Relaxed structures: Fm-3m Al(111) on P6222 TaGe2(0001)

13 cells of Al(111) on 4 of TaGe2(0001), with [13-4] along [11-20]; the film is strained by −2.4% and −2.4% in the plane and +2.1% along its normal. The learned potential PET-MAD placed the film on the substrate, for up to three pairs of terminations. DFT then relaxed up to 6 Å on each side of the interface, with the rest of the substrate held and the rest of the film rigid, and the same atoms of each slab alone.

The interface (Al78Ge48Ta24), relaxed in r2SCAN+rVV10:
150
Lattice="9.8962 0 0 -4.9481 8.5703 0 0 0 38.4" pbc="T T F"
Ge 3.684 0.716 6.505
Ge 8.632 0.716 6.505
Ge -1.198 3.585 6.504
Ge 3.75 3.585 6.504
Ge 1.21 5.001 6.505
Ge 6.158 5.001 6.505
Ge -3.672 7.87 6.504
Ge 1.276 7.87 6.504
Ta 1.244 2.143 6.759
Ta 6.192 2.143 6.759
Ta -1.23 6.428 6.759
Ta 3.718 6.428 6.759
Ge 1.22 0.669 8.842
Ge 6.168 0.669 8.842
Ta -1.236 2.143 8.844
Ta 3.712 2.143 8.844
Ge 1.258 3.618 8.842
Ge 6.206 3.618 8.842
Ge -1.254 4.954 8.842
Ge 3.694 4.954 8.842
Ta -3.71 6.428 8.844
Ta 1.238 6.428 8.844
Ge -1.216 7.903 8.842
Ge 3.732 7.903 8.842
Ta 2.474 0 11.072
Ta 7.422 0 11.072
Ge 0 1.402 11.072
Ge 4.948 1.402 11.072
Ge 2.474 2.883 11.072
Ge 7.422 2.883 11.072
Ta 0 4.285 11.072
Ta 4.948 4.285 11.072
Ge -2.474 5.687 11.072
Ge 2.474 5.687 11.072
Ge 0 7.168 11.072
Ge 4.948 7.168 11.072
Ge 3.735 0.7 13.32
Ge 8.681 0.7 13.318
Ta 1.236 2.146 13.319
Ta 6.188 2.143 13.322
Ge -1.26 3.594 13.324
Ge 3.69 3.585 13.323
Ge 1.255 4.982 13.318
Ge 6.205 4.98 13.317
Ta -1.239 6.427 13.318
Ta 3.712 6.429 13.316
Ge -3.729 7.878 13.322
Ge 1.215 7.877 13.312
Ta 1.242 6.44 15.537
Ta 6.186 6.419 15.55
Ge 1.19 0.702 15.578
Ge 6.165 0.681 15.573
Ta -1.237 2.146 15.555
Ta 3.714 2.14 15.57
Ge 1.268 3.601 15.578
Ge 6.211 3.589 15.581
Ge -1.286 4.985 15.586
Ge 3.664 4.978 15.565
Ge -1.201 7.882 15.563
Ge 3.77 7.886 15.572
Ge 2.443 2.776 17.846
Ge 7.404 2.844 17.835
Ta 4.875 4.234 17.767
Ta 0.014 4.378 17.779
Ge 2.461 5.738 17.812
Ge 5.001 7.152 17.85
Ta -2.472 8.559 17.756
Ta 2.533 8.552 17.775
Ge 5.014 1.391 17.877
Ge 0.011 1.532 17.901
Ge -2.535 5.688 17.894
Ge -0.027 7.173 17.851
Al 2.872 4.162 20.024
Al 3.568 6.814 20.025
Al 0.907 6.074 20.069
Al 9.194 0.794 20.241
Al 2.065 1.464 20.174
Al 4.731 2.287 20.238
Al -3.606 7.463 20.155
Al -1.012 8.116 20.182
Al 6.522 0.223 20.32
Al 0.183 3.367 20.303
Al 5.579 4.887 20.306
Al -1.639 5.407 20.279
Al 7.396 2.828 20.365
Al 2.444 5.677 22.435
Al 3.561 1.067 22.528
Al -2.113 7.001 22.547
Al 0.918 0.379 22.565
Al 6.224 1.746 22.619
Al -0.991 2.343 22.599
Al 1.688 3.025 22.576
Al 4.333 3.727 22.571
Al 7.04 4.365 22.615
Al -0.189 4.999 22.595
Al 5.113 6.346 22.552
Al 0.533 7.642 22.568
Al 3.181 8.284 22.581
Al 5.097 0.596 24.925
Al 7.761 1.256 24.925
Al 0.529 1.915 24.925
Al 3.194 2.574 24.925
Al 5.858 3.233 24.925
Al -1.374 3.893 24.925
Al 1.291 4.552 24.925
Al 3.955 5.211 24.925
Al -3.277 5.87 24.925
Al -0.612 6.53 24.925
Al 2.052 7.189 24.925
Al 4.716 7.848 24.925
Al -2.515 8.507 24.925
Al 6.62 0.157 27.269
Al 9.284 0.816 27.269
Al 2.052 1.475 27.269
Al 4.716 2.135 27.269
Al 7.381 2.794 27.269
Al 0.149 3.453 27.269
Al 2.813 4.112 27.269
Al 5.478 4.772 27.269
Al -1.754 5.431 27.269
Al 0.91 6.09 27.269
Al 3.575 6.749 27.269
Al -3.657 7.409 27.269
Al -0.993 8.068 27.269
Al 0.914 0.372 29.611
Al 3.578 1.031 29.611
Al 6.242 1.69 29.611
Al -0.99 2.349 29.611
Al 1.675 3.009 29.611
Al 4.339 3.668 29.611
Al 7.004 4.327 29.611
Al -0.228 4.986 29.611
Al 2.436 5.646 29.611
Al 5.101 6.305 29.611
Al -2.131 6.964 29.611
Al 0.533 7.623 29.611
Al 3.197 8.283 29.611
Al 5.099 0.587 31.974
Al 7.763 1.246 31.974
Al 0.531 1.905 31.974
Al 3.196 2.564 31.974
Al 5.86 3.224 31.974
Al -1.372 3.883 31.974
Al 1.292 4.542 31.974
Al 3.957 5.201 31.974
Al -3.275 5.861 31.974
Al -0.611 6.52 31.974
Al 2.054 7.179 31.974
Al 4.718 7.838 31.974
Al -2.514 8.498 31.974

The strained slab of Fm-3m Al(111) alone (Al78), relaxed in r2SCAN+rVV10:
78
Lattice="9.8962 0 0 -4.9481 8.5703 0 0 0 25.6" pbc="T T F"
Al 6.63 0.227 6.909
Al 9.294 0.886 6.909
Al 2.062 1.546 6.909
Al 4.727 2.205 6.909
Al 7.391 2.864 6.908
Al 0.16 3.523 6.909
Al 2.824 4.183 6.909
Al 5.488 4.842 6.909
Al -1.744 5.502 6.909
Al 0.921 6.16 6.909
Al 3.585 6.82 6.909
Al -3.647 7.479 6.909
Al -0.982 8.139 6.909
Al 0.923 0.428 9.293
Al 3.587 1.088 9.293
Al 6.252 1.747 9.293
Al -0.98 2.406 9.293
Al 1.684 3.066 9.293
Al 4.349 3.725 9.293
Al 7.013 4.384 9.293
Al -0.219 5.043 9.293
Al 2.446 5.703 9.293
Al 5.11 6.362 9.293
Al -2.122 7.021 9.293
Al 0.543 7.68 9.293
Al 3.207 8.34 9.293
Al 5.111 0.633 11.628
Al 7.775 1.292 11.628
Al 0.543 1.952 11.628
Al 3.208 2.611 11.628
Al 5.872 3.27 11.628
Al -1.36 3.929 11.628
Al 1.304 4.589 11.628
Al 3.969 5.248 11.628
Al -3.263 5.907 11.628
Al -0.599 6.567 11.628
Al 2.066 7.226 11.628
Al 4.73 7.885 11.628
Al -2.502 8.544 11.628
Al 6.633 0.194 13.972
Al 9.297 0.853 13.972
Al 2.066 1.512 13.972
Al 4.73 2.171 13.972
Al 7.394 2.831 13.972
Al 0.163 3.49 13.972
Al 2.827 4.149 13.972
Al 5.491 4.809 13.972
Al -1.741 5.468 13.972
Al 0.924 6.127 13.972
Al 3.588 6.786 13.972
Al -3.644 7.446 13.972
Al -0.979 8.105 13.972
Al 0.927 0.409 16.314
Al 3.592 1.068 16.314
Al 6.256 1.727 16.314
Al -0.976 2.386 16.314
Al 1.689 3.046 16.314
Al 4.353 3.705 16.314
Al 7.017 4.364 16.314
Al -0.214 5.023 16.314
Al 2.45 5.683 16.314
Al 5.114 6.342 16.314
Al -2.118 7.001 16.314
Al 0.547 7.66 16.314
Al 3.211 8.32 16.314
Al 5.112 0.624 18.676
Al 7.777 1.283 18.676
Al 0.545 1.942 18.676
Al 3.209 2.601 18.676
Al 5.874 3.261 18.676
Al -1.358 3.92 18.676
Al 1.306 4.579 18.676
Al 3.97 5.238 18.676
Al -3.261 5.898 18.676
Al -0.597 6.557 18.676
Al 2.067 7.216 18.676
Al 4.732 7.875 18.676
Al -2.5 8.535 18.676
